Relaxed point defects in Hf6CN2 (P-31m)

Each is one defect in a periodic cell, named by the atoms that it adds and removes. Nearby atoms may have rearranged, and its site needn't be the most stable one. Unless it was free, the lattice is the bulk crystal's, which may come from another functional.

Nb in place of one N atom (C6Hf36N11Nb), relaxed in r2SCAN:
54
Lattice="-8.4162 -4.8591 0 8.4162 -4.8591 0 16.8324 0 10.4224" pbc="T T T"
Hf 4.695 -8.08 1.224
Hf 7.465 -6.471 1.223
Hf 4.687 -4.877 1.224
Hf 10.303 -4.863 1.212
Hf 1.875 -3.223 1.212
Hf 4.669 -1.623 1.212
Hf 2.322 -6.483 1.306
Hf -1.148 -4.466 1.306
Hf 7.257 -3.62 1.306
Nb 0.005 -6.476 1.564
Hf 9.343 -6.475 3.87
Hf 0.932 -4.859 3.938
Hf 12.168 -4.847 3.87
Hf 3.75 -3.248 3.87
Hf 9.358 -3.229 3.938
Hf 6.556 -1.623 3.938
Hf 6.543 -8.062 3.976
Hf 3.778 -6.488 3.976
Hf 6.524 -4.88 3.976
N 8.419 -8.094 5.192
N 5.615 -6.476 5.226
N 11.226 -6.477 5.151
C 2.814 -4.857 5.187
C 8.418 -4.86 5.187
C 14.03 -4.853 5.187
N 5.614 -3.239 5.192
N 11.229 -3.237 5.192
N 8.42 -1.617 5.244
Hf 10.288 -8.087 6.453
Hf 7.498 -6.485 6.474
Hf 13.09 -6.483 6.453
Hf 10.3 -4.859 6.453
Hf 15.906 -4.861 6.494
Hf 4.682 -4.842 6.474
Hf 7.487 -3.231 6.493
Hf 13.083 -3.243 6.474
Hf 10.285 -1.619 6.493
Hf 12.173 -8.095 9.079
Hf 9.351 -6.486 9.079
Hf 6.537 -4.877 9.086
Hf 12.155 -4.847 9.079
Hf 14.956 -3.215 9.086
Hf 12.186 -1.618 9.086
Hf 14.965 -6.486 9.168
Hf 17.765 -4.85 9.168
Hf 9.366 -3.233 9.168
N 13.975 -8.1 10.35
C 8.449 -4.905 10.346
C 13.976 -4.856 10.346
C 19.671 -4.808 10.346
N 11.259 -3.284 10.35
N 16.862 -3.185 10.35
N 14.032 -1.617 10.348
N 11.227 -6.476 10.376

Ir in place of one Hf atom (C6Hf35IrN12), relaxed in r2SCAN:
54
Lattice="-8.4162 -4.8591 0 8.4162 -4.8591 0 16.8324 0 10.4224" pbc="T T T"
N 0.022 -6.508 0.012
N 5.613 -6.482 0.009
C -2.857 -4.859 0.008
N 0.022 -3.211 0.012
N 5.613 -3.236 0.009
C 8.434 -4.859 0.087
Hf 4.624 -8.08 1.244
Hf 1.892 -6.474 1.245
Hf 1.892 -3.244 1.245
Hf 4.624 -1.638 1.244
Hf 7.446 -6.502 1.287
Hf -0.938 -4.859 1.261
Hf 4.681 -4.859 1.295
Hf 7.446 -3.216 1.287
Ir 9.958 -4.859 1.708
Hf 6.56 -8.078 3.91
Hf 3.759 -6.468 3.949
Hf 9.374 -6.434 3.88
Hf 0.94 -4.859 3.906
Hf 12.136 -4.859 3.919
Hf 3.759 -3.251 3.949
Hf 9.374 -3.285 3.88
Hf 6.56 -1.64 3.91
Hf 6.515 -4.859 3.963
N 8.424 -8.097 5.184
N 5.622 -6.487 5.214
N 11.217 -6.471 5.19
C 2.797 -4.859 5.205
C 8.427 -4.859 5.21
C 14.025 -4.859 5.174
N 5.622 -3.231 5.214
N 11.217 -3.247 5.19
N 8.424 -1.622 5.184
Hf 15.909 -4.859 6.446
Hf 10.278 -8.092 6.475
Hf 7.489 -6.496 6.499
Hf 13.101 -6.475 6.474
Hf 4.695 -4.859 6.503
Hf 10.298 -4.859 6.514
Hf 7.489 -3.222 6.499
Hf 13.101 -3.243 6.474
Hf 10.278 -1.626 6.475
Hf 12.2 -8.128 9.109
Hf 14.98 -6.474 9.127
Hf 17.745 -4.859 9.113
Hf 14.98 -3.244 9.127
Hf 12.2 -1.59 9.109
Hf 9.395 -6.455 9.203
Hf 6.575 -4.859 9.173
Hf 12.104 -4.859 9.181
Hf 9.395 -3.263 9.203
N 11.285 -6.579 10.331
N 11.285 -3.139 10.331
C 19.642 -4.859 10.417

Ir in place of one C atom (C5Hf36IrN12), relaxed in r2SCAN:
54
Lattice="-8.4162 -4.8591 0 8.4162 -4.8591 0 16.8324 0 10.4224" pbc="T T T"
Hf -1.082 -7.832 1.126
Hf -6.237 -4.856 1.126
Hf -1.083 -1.882 1.126
Hf 4.69 -8.114 1.235
Hf 1.884 -6.462 1.219
Hf -0.951 -4.857 1.235
Hf 4.663 -4.856 1.219
Hf 1.884 -3.252 1.219
Hf 4.69 -1.6 1.234
Ir 8.42 -4.858 2.291
Hf 6.545 -8.105 3.897
Hf 3.747 -6.479 3.885
Hf 0.936 -4.857 3.885
Hf 12.173 -4.856 3.896
Hf 3.747 -3.234 3.885
Hf 6.545 -1.607 3.896
Hf 9.384 -6.525 4.007
Hf 6.494 -4.856 4.007
Hf 9.384 -3.189 4.006
N 8.401 -8.105 5.182
N 5.617 -6.498 5.183
N 11.245 -6.463 5.182
C 2.81 -4.856 5.162
C 14.032 -4.856 5.172
N 5.617 -3.214 5.182
N 11.244 -3.25 5.182
N 8.401 -1.608 5.182
C 8.421 -4.857 5.329
Hf 13.09 -6.488 6.45
Hf 15.916 -4.857 6.45
Hf 13.09 -3.225 6.45
Hf 10.292 -8.097 6.469
Hf 7.482 -6.483 6.503
Hf 4.679 -4.857 6.469
Hf 10.299 -4.857 6.503
Hf 7.482 -3.23 6.503
Hf 10.292 -1.616 6.469
Hf 12.164 -8.092 9.076
Hf 9.38 -6.517 9.079
Hf 14.959 -6.463 9.071
Hf 6.503 -4.856 9.079
Hf 12.177 -4.857 9.071
Hf 17.768 -4.857 9.075
Hf 14.959 -3.251 9.07
Hf 9.38 -3.195 9.079
Hf 12.164 -1.621 9.076
N 13.968 -8.109 10.354
N 11.247 -6.537 10.354
N 16.881 -6.427 10.353
C 14.031 -4.857 10.373
C 19.643 -4.856 10.386
N 16.881 -3.286 10.353
N 11.247 -3.175 10.353
N 13.968 -1.604 10.353

Ir in place of one N atom (C6Hf36IrN11), relaxed in r2SCAN:
54
Lattice="-8.4162 -4.8591 0 8.4162 -4.8591 0 16.8324 0 10.4224" pbc="T T T"
Hf 2.18 -6.485 1.149
Hf -1.075 -4.588 1.149
Hf 7.326 -3.497 1.149
Hf 4.7 -8.074 1.218
Hf 7.457 -6.47 1.218
Hf 4.689 -4.885 1.218
Hf 10.306 -4.87 1.207
Hf 1.879 -3.217 1.208
Hf 4.661 -1.624 1.207
Ir 0.004 -6.477 2.294
Hf 6.548 -8.074 3.911
Hf 3.765 -6.485 3.911
Hf 9.361 -6.475 3.881
Hf 6.533 -4.869 3.912
Hf 12.16 -4.861 3.88
Hf 3.742 -3.233 3.881
Hf 0.952 -4.815 4.012
Hf 9.386 -3.268 4.012
Hf 6.509 -1.627 4.012
N 8.406 -8.084 5.188
N 5.616 -6.476 5.179
N 11.226 -6.476 5.155
C 2.831 -4.868 5.183
C 8.401 -4.869 5.183
C 14.031 -4.833 5.183
N 5.613 -3.256 5.188
N 11.244 -3.229 5.188
N 8.421 -1.617 5.361
Hf 10.296 -8.078 6.464
Hf 7.488 -6.487 6.452
Hf 13.078 -6.481 6.464
Hf 10.304 -4.87 6.464
Hf 15.903 -4.853 6.506
Hf 4.689 -4.849 6.452
Hf 7.482 -3.237 6.506
Hf 13.086 -3.233 6.452
Hf 10.293 -1.62 6.506
Hf 12.171 -8.091 9.068
Hf 9.356 -6.487 9.068
Hf 14.925 -6.482 9.074
Hf 6.536 -4.88 9.074
Hf 12.152 -4.851 9.068
Hf 17.788 -4.818 9.074
Hf 9.382 -3.27 9.074
Hf 14.954 -3.213 9.074
Hf 12.188 -1.618 9.074
N 13.972 -8.084 10.348
C 8.465 -4.903 10.345
C 13.97 -4.871 10.345
C 19.661 -4.795 10.345
N 11.245 -3.294 10.348
N 16.877 -3.192 10.348
N 11.226 -6.476 10.38
N 14.032 -1.617 10.359
